Relaxed structures: P63/mmc Re(10-10) on R-3m LaSb5O12(10-11)

7 cells of Re(10-10) on 2 of LaSb5O12(10-11), with [2-42-3] along [01-1-1]; the film is strained by +2.2% and −2.5% in the plane and +0.4% along its normal. The learned potential PET-MAD placed the film on the substrate, for up to three pairs of terminations. DFT then relaxed up to 6 Å on each side of the interface, with the rest of the substrate held and the rest of the film rigid, and the same atoms of each slab alone.

The interface (La8O96Re70Sb40), relaxed in r2SCAN+rVV10:
214
Lattice="3.0515 6.1866 0 -10.7449 6.1866 0 0 0 50.4" pbc="T T F"
O -6.254 8.599 7.49
O -1.379 7.828 7.69
Sb -3.046 6.872 7.902
Sb -3.035 2.374 8.903
Sb -6.695 8.94 9.22
O -2.518 5.581 9.33
O -3.909 7.928 9.346
O -0.196 1.456 9.488
O -6.224 10.933 9.482
O -8.441 9.483 9.857
O -4.41 3.24 10.049
O 0.075 6.935 10.003
O -6.793 7.066 10.01
O -0.033 4.337 10.135
O -6.663 4.441 10.221
Sb 0.634 2.589 10.782
Sb -8.074 5.66 10.861
Sb -1.201 5.703 10.878
La 2.271 5.796 10.891
Sb -3.052 8.855 10.89
La -4.621 5.775 11.045
O -9.282 7.056 11.457
O -2.442 7.106 11.575
O -4.794 8.334 11.723
O -2.466 4.495 11.789
O -0.917 2.006 11.932
O -6.276 10.752 12.007
O 1.427 3.594 12.354
O -6.829 5.94 12.417
O 0.019 5.94 12.424
O -5.371 3.603 12.46
Sb -2.308 2.884 12.983
Sb -6.154 9.082 13
O -4.504 5.778 13.57
O 2.394 5.778 13.57
Sb -6.168 4.743 13.849
Sb 0.731 4.743 13.849
O -0.933 3.709 14.129
O -4.78 9.896 14.129
Sb -10.039 6.626 14.732
Sb -3.141 6.626 14.732
O -5.478 3.558 15.27
O 1.42 3.558 15.27
O -6.926 5.886 15.27
O -0.027 5.886 15.27
O -0.657 1.285 15.895
O -2.985 5.029 15.895
O -4.504 7.472 15.895
O -6.832 11.215 15.895
O -3.01 2.417 16.101
O -6.857 8.604 16.101
Sb -4.244 3.795 16.794
La -0.795 3.795 16.794
Sb -6.168 6.888 16.794
Sb 0.731 6.888 16.794
Sb -8.091 9.981 16.794
La -4.642 9.981 16.794
O -5.478 5.172 17.486
O 1.42 5.172 17.486
O -7.831 6.304 17.692
O -0.933 6.304 17.692
O -9.351 8.747 17.692
O -2.452 8.747 17.692
O -1.563 1.703 18.317
O -3.01 4.031 18.317
O -5.41 7.89 18.317
O -6.857 10.218 18.317
Sb -9.195 7.151 18.856
Sb -2.296 7.151 18.856
O -0.657 3.88 19.458
O -4.504 10.067 19.458
Sb -2.321 2.846 19.738
Sb -6.168 9.033 19.738
O -7.831 7.998 20.018
O -0.933 7.998 20.018
Sb -6.192 4.728 20.62
Sb 0.706 4.728 20.62
O -1.631 1.661 21.159
O -3.079 3.989 21.159
O -5.478 7.847 21.159
O -6.926 10.175 21.159
O 0.862 3.131 21.783
O -7.555 5.574 21.783
O -0.657 5.574 21.783
O -2.985 9.318 21.783
O -9.909 6.707 21.99
O -3.01 6.707 21.99
Sb -0.398 1.897 22.682
Sb -2.321 4.991 22.682
La -7.693 8.084 22.682
Sb -4.244 8.084 22.682
La -0.795 8.084 22.682
Sb -6.168 11.177 22.682
O -1.631 3.275 23.374
O -5.478 9.461 23.374
O -3.985 4.407 23.581
O -5.504 6.85 23.581
O 1.395 6.85 23.581
O -7.831 10.594 23.581
O 0.836 2.134 24.206
O -8.461 5.992 24.206
O -1.563 5.992 24.206
O -3.01 8.321 24.206
Sb -5.348 5.253 24.744
Sb 1.55 5.253 24.744
O -7.555 8.17 25.346
O -0.657 8.17 25.346
Sb -9.219 7.135 25.626
Sb -2.321 7.135 25.626
O -3.963 6.077 25.897
O 2.886 6.131 25.925
Sb -2.315 2.763 26.499
Sb -6.257 9.091 26.455
O -8.566 5.923 27.035
O -3.132 8.289 26.976
O 0.858 2.103 27.127
O -1.566 6.013 27.088
O -3.729 3.673 27.513
O -6.065 7.448 27.544
O -6.117 4.794 27.744
O 0.884 7.424 27.789
O -7.572 9.9 27.75
O 0.89 4.872 28.152
La -3.825 6.171 28.425
Sb -7.29 6.174 28.51
Sb -2.343 9.286 28.457
La -0.001 0.026 28.629
Sb -0.395 6.241 28.733
Sb -9.206 9.285 28.784
O -8.504 7.51 29.3
O -1.657 7.624 29.253
O -3.961 8.695 29.427
O -0.194 2.492 29.494
O -8.519 4.963 29.505
O -1.698 5.045 29.56
O -4.541 4.176 29.835
Sb -5.839 9.215 29.849
O -5.892 6.487 29.885
Sb -1.855 3.217 30.375
O 0.841 6.495 30.443
O -8.455 10.21 30.38
Sb -5.436 5.104 31.354
O -9.622 8.227 31.831
O -5.251 9.25 31.786
Re 1.009 6.391 32.346
Re 1.772 3.861 32.544
Re -7.619 4.742 32.827
Re -8.281 7.22 32.835
Re -3.834 8.165 32.833
Re -2.507 2.864 32.892
Re -3.239 5.549 32.857
Re -0.077 1.983 33.479
Re -0.643 4.662 33.484
Re -1.325 7.27 33.473
Re -7.165 11.687 33.512
Re -5.056 3.634 33.644
Re -6.428 9.04 33.558
Re -5.732 6.439 33.659
Re -8.628 8.632 34.997
Re -2.249 1.517 35.115
Re -2.894 4.212 35.124
Re 1.473 5.073 35.062
Re -3.536 6.854 35.128
Re -4.228 9.507 35.091
Re -7.983 5.96 35.163
Re 0.268 0.679 35.856
Re -0.385 3.311 35.875
Re -5.421 5.089 35.926
Re -1.03 5.96 35.874
Re -6.095 7.749 35.915
Re -1.705 8.594 35.925
Re -6.776 10.387 35.867
Re -2.561 2.861 37.488
Re 1.78 3.757 37.46
Re -7.62 4.639 37.504
Re -3.234 5.518 37.51
Re 1.142 6.397 37.488
Re -8.294 7.307 37.482
Re -3.918 8.182 37.498
Re -0.049 1.987 38.295
Re -5.09 3.754 38.295
Re -0.712 4.638 38.295
Re -5.753 6.406 38.295
Re -1.375 7.289 38.295
Re -6.416 9.057 38.295
Re -7.08 11.708 38.295
Re -2.24 1.543 39.891
Re -2.903 4.195 39.891
Re 1.474 5.079 39.891
Re -7.944 5.962 39.891
Re -3.567 6.846 39.891
Re -8.607 8.614 39.891
Re -4.23 9.498 39.891
Re 0.285 0.658 40.712
Re -0.378 3.31 40.712
Re -5.419 5.077 40.712
Re -1.042 5.961 40.712
Re -6.083 7.729 40.712
Re -1.705 8.612 40.712
Re -6.746 10.38 40.712
Re -2.567 2.872 42.292
Re 1.811 3.756 42.292
Re -7.608 4.639 42.292
Re -3.23 5.523 42.292
Re 1.148 6.407 42.292
Re -8.271 7.291 42.292
Re -3.893 8.175 42.292
Re -0.049 1.982 42.941
Re -5.09 3.75 42.941
Re -0.712 4.634 42.941
Re -5.753 6.402 42.941
Re -1.376 7.285 42.941
Re -6.416 9.053 42.941
Re -7.08 11.704 42.941

The strained slab of P63/mmc Re(10-10) alone (Re70), relaxed in r2SCAN+rVV10:
70
Lattice="3.0515 6.1866 0 -10.7449 6.1866 0 0 0 24" pbc="T T F"
Re -2.551 2.848 6.938
Re 1.827 3.732 6.938
Re -7.592 4.616 6.938
Re -3.214 5.499 6.938
Re 1.164 6.383 6.938
Re -8.255 7.267 6.938
Re -3.877 8.151 6.938
Re -0.03 1.965 7.615
Re -5.071 3.732 7.615
Re -0.693 4.616 7.615
Re -5.734 6.384 7.615
Re -1.356 7.268 7.615
Re -6.397 9.035 7.615
Re -7.06 11.687 7.615
Re -2.219 1.522 9.203
Re -2.883 4.174 9.203
Re 1.495 5.058 9.203
Re -7.923 5.941 9.203
Re -3.546 6.825 9.203
Re -8.587 8.593 9.203
Re -4.209 9.477 9.203
Re 0.301 0.639 9.99
Re -0.362 3.29 9.99
Re -5.403 5.058 9.99
Re -1.025 5.941 9.99
Re -6.066 7.709 9.99
Re -1.688 8.593 9.99
Re -6.729 10.36 9.99
Re -2.552 2.848 11.598
Re 1.826 3.732 11.598
Re -7.592 4.615 11.598
Re -3.215 5.499 11.598
Re 1.163 6.383 11.598
Re -8.256 7.267 11.598
Re -3.878 8.151 11.598
Re -0.03 1.965 12.396
Re -5.071 3.732 12.396
Re -0.693 4.616 12.396
Re -5.734 6.384 12.396
Re -1.356 7.267 12.396
Re -6.397 9.035 12.396
Re -7.06 11.686 12.396
Re -2.221 1.521 13.991
Re -2.884 4.173 13.991
Re 1.494 5.057 13.991
Re -7.925 5.94 13.991
Re -3.547 6.824 13.991
Re -8.588 8.592 13.991
Re -4.21 9.476 13.991
Re 0.304 0.636 14.813
Re -0.359 3.288 14.813
Re -5.4 5.055 14.813
Re -1.022 5.939 14.813
Re -6.063 7.707 14.813
Re -1.686 8.59 14.813
Re -6.726 10.358 14.813
Re -2.547 2.85 16.392
Re 1.83 3.734 16.392
Re -7.588 4.617 16.392
Re -3.211 5.501 16.392
Re 1.167 6.385 16.392
Re -8.251 7.269 16.392
Re -3.874 8.153 16.392
Re -0.03 1.96 17.041
Re -5.071 3.728 17.041
Re -0.693 4.612 17.041
Re -5.734 6.38 17.041
Re -1.356 7.263 17.041
Re -6.397 9.031 17.041
Re -7.06 11.682 17.041
